Relaxed structures from a DFT study of these cases, among others:
- the reaction AlH2* + F* + H2(g) → AlH3* + HF(g) at a top Al atom (originally bonded to 2 O and 2 F) on amorphous Al2O3 with 7.2 F per nm²
- the reaction AlH3* → Al vacancy + AlH3(g) at a top Al atom (originally bonded to 2 O and 2 F) on amorphous Al2O3 with 7.2 F per nm²
- the reaction Al* + 3 F* → Al vacancy + AlF3(g) at a top Al atom (originally bonded to 2 O and 2 F) on amorphous Al2O3 with 7.2 F per nm²
- the reaction Al* + 3 F* + 3 H2(g) → Al vacancy + AlH3(g) + 3 HF(g) at a top Al atom (originally bonded to 2 O and 2 F) on amorphous Al2O3 with 7.2 F per nm²
- gaseous AlH3
- the reaction AlH2* + F* + SiH4(g) → AlH3* + SiH3F(g) at a top Al atom (originally bonded to 2 O and 2 F) on amorphous Al2O3 with 7.2 F per nm²
- the reaction Al* + 3 F* + 3 SiH4(g) → Al vacancy + AlH3(g) + 3 SiH3F(g) at a top Al atom (originally bonded to 2 O and 2 F) on amorphous Al2O3 with 7.2 F per nm²
- a top Al atom (originally bonded to 2 O and 2 F) carrying 2 H (the surface has 2 F fewer) on amorphous Al2O3 with 7.2 F per nm²

They can include metastable forms and reference structures, such as a clean host or a free molecule. Learned potentials proposed many of the starting structures, and made any amorphous part.

A slab (Al36F5H9O53), relaxed in r2SCAN+rVV10 with the first 52 atoms held:
103
Lattice="10.3634 0 0 -0.0736 10.699 0 0 0 30" pbc="T T F"
H 0.559 4.656 6
H 9.607 0.713 6.199
H 5.632 10.403 6.731
O 0.467 5.129 6.829
O 9.748 10.666 6.761
H 9.216 6.821 7.071
O 5.081 10.394 7.52
H 5.85 3.325 7.611
H 1.074 0.032 7.696
O 8.667 6.339 7.703
O 9.895 2.857 7.856
O 7.309 9.059 7.923
O 7.394 1.112 8.008
O 5.21 2.731 8.013
O 2.407 3.369 8.13
Al 9.449 4.684 8.081
Al 1.776 5.05 8.104
O 2.843 6.349 8.106
Al 8.641 10.293 8.097
O 1.708 0.529 8.281
Al 1.059 2.227 8.485
Al 5.694 1.061 8.626
O 7.882 4.029 8.639
O 9.609 8.793 8.656
Al 8.473 2.212 8.85
Al 5.698 9.097 8.78
Al 8.071 7.672 8.858
O 3.776 9.044 9.201
Al 3.864 3.176 9.336
O 0.419 4.942 9.326
O 9.387 0.712 9.424
Al 3.141 7.388 9.432
O 4.031 1.361 9.509
O 6.329 7.542 9.528
Al 2.936 10.63 9.5
O 5.972 10.427 9.972
Al 6.879 4.149 10.114
O 0.801 2.328 10.245
O 5.134 4.168 10.174
Al 10.305 8.272 10.16
O 1.593 7.613 10.329
O 9.011 7.104 10.36
O 7.605 2.534 10.503
O 2.728 4.054 10.619
Al 0.226 0.58 10.739
O 4.096 6.629 10.674
Al 0.954 4.024 10.781
O 1.936 10.629 10.955
O 7.274 5.504 11.122
Al 5.875 6.843 11.183
O 9.971 9.604 11.252
Al 4.009 4.947 11.604
Al 5.906 10.064 11.64
Al 8.894 5.881 11.692
O 10.009 4.457 11.904
Al 1.938 7.302 12.027
Al 8.128 1.865 12.062
O 9.841 1.332 12.204
O 6.378 8.423 12.209
O 2.339 5.71 12.412
O 6.954 0.597 12.47
O 5.273 5.874 12.576
O 0.274 7.456 12.663
Al 2.603 10.395 12.715
O 4.478 10.538 12.679
Al 10.003 9.16 12.944
O 2.8 8.513 12.982
O 7.904 3.112 13.246
O 3.742 3.981 13.193
O 2.416 1.375 13.517
O 8.639 5.82 13.506
O 0.934 10.161 13.552
Al 0.47 1.159 13.738
Al 9.559 4.098 13.788
Al 5.784 0.478 13.861
O 8.812 8.403 13.961
Al 7.051 8.459 13.955
Al 3.599 2.537 14.102
Al 2.358 4.997 14.053
H 9.203 0.171 14.237
Al 5.149 5.868 14.287
Al 10.036 6.823 14.317
O 0.611 5.249 14.387
O 5.276 2.028 14.458
O -0.017 2.625 14.536
Al 2.813 7.966 14.683
O 6.634 9.994 14.737
Al 6.938 3.059 14.775
O 3.472 6.314 14.792
O 6.459 7.031 14.783
O 6.126 4.621 15.058
Al 7.662 5.673 15.112
F 1.115 7.745 15.136
F 2.672 3.545 15.258
O 8.517 4.118 15.414
F 3.554 9.193 15.506
Al 8.296 0.074 15.671
O 7.674 1.765 15.741
F 9.004 6.643 15.825
Al 9.353 2.555 16.109
H 9.826 0.915 16.324
H 8.314 9.628 16.75
F 9.886 3.154 17.558

A slab (Al36F5H9O53), relaxed in r2SCAN+rVV10 with the first 52 atoms held:
103
Lattice="10.3634 0 0 -0.0736 10.699 0 0 0 30" pbc="T T F"
H 0.559 4.656 6
H 9.607 0.713 6.199
H 5.632 10.403 6.731
O 0.467 5.129 6.829
O 9.748 10.666 6.761
H 9.216 6.821 7.071
O 5.081 10.394 7.52
H 5.85 3.325 7.611
H 1.074 0.032 7.696
O 8.667 6.339 7.703
O 9.895 2.857 7.856
O 7.309 9.059 7.923
O 7.394 1.112 8.008
O 5.21 2.731 8.013
O 2.407 3.369 8.13
Al 9.449 4.684 8.081
Al 1.776 5.05 8.104
O 2.843 6.349 8.106
Al 8.641 10.293 8.097
O 1.708 0.529 8.281
Al 1.059 2.227 8.485
Al 5.694 1.061 8.626
O 7.882 4.029 8.639
O 9.609 8.793 8.656
Al 8.473 2.212 8.85
Al 5.698 9.097 8.78
Al 8.071 7.672 8.858
O 3.776 9.044 9.201
Al 3.864 3.176 9.336
O 0.419 4.942 9.326
O 9.387 0.712 9.424
Al 3.141 7.388 9.432
O 4.031 1.361 9.509
O 6.329 7.542 9.528
Al 2.936 10.63 9.5
O 5.972 10.427 9.972
Al 6.879 4.149 10.114
O 0.801 2.328 10.245
O 5.134 4.168 10.174
Al 10.305 8.272 10.16
O 1.593 7.613 10.329
O 9.011 7.104 10.36
O 7.605 2.534 10.503
O 2.728 4.054 10.619
Al 0.226 0.58 10.739
O 4.096 6.629 10.674
Al 0.954 4.024 10.781
O 1.936 10.629 10.955
O 7.274 5.504 11.122
Al 5.875 6.843 11.183
O 9.971 9.604 11.252
Al 4.009 4.947 11.604
Al 5.916 10.044 11.645
Al 8.884 5.908 11.681
O 10.02 4.502 11.893
Al 1.952 7.315 12.032
Al 8.116 1.84 12.075
O 6.395 8.39 12.176
O 9.813 1.251 12.28
O 2.352 5.72 12.408
O 6.975 0.551 12.529
O 5.278 5.858 12.578
O 4.45 10.576 12.585
O 0.282 7.474 12.666
Al 2.614 10.383 12.693
Al 10.02 9.158 12.916
O 2.821 8.514 13
O 7.893 3.109 13.247
O 3.735 3.985 13.197
O 8.674 5.868 13.501
O 0.935 10.163 13.503
O 2.446 1.355 13.551
Al 9.651 4.234 13.739
Al 0.583 1.181 13.782
Al 5.732 0.404 13.88
Al 7.025 8.48 13.978
O 8.809 8.521 13.976
Al 3.593 2.547 14.104
Al 2.388 5.039 14.057
O 0.134 2.797 14.342
Al 5.19 5.886 14.292
Al 10.05 6.909 14.339
O 5.253 2.007 14.425
O 0.659 5.36 14.404
Al 6.822 3.019 14.672
Al 2.824 7.998 14.709
O 6.204 9.767 14.728
O 3.508 6.343 14.802
O 6.526 6.985 14.777
O 6.163 4.602 15.057
Al 7.71 5.644 15.103
F 1.112 7.803 15.154
F 10.045 0.747 15.324
F 2.699 3.564 15.282
O 8.666 4.141 15.401
F 3.396 9.245 15.618
O 7.616 1.799 15.677
Al 9.332 2.448 15.698
F 9.014 6.676 15.83
Al 7.702 1.32 17.417
H 9.358 2.21 17.351
H 8.034 10.534 17.742
H 6.761 2.238 18.297
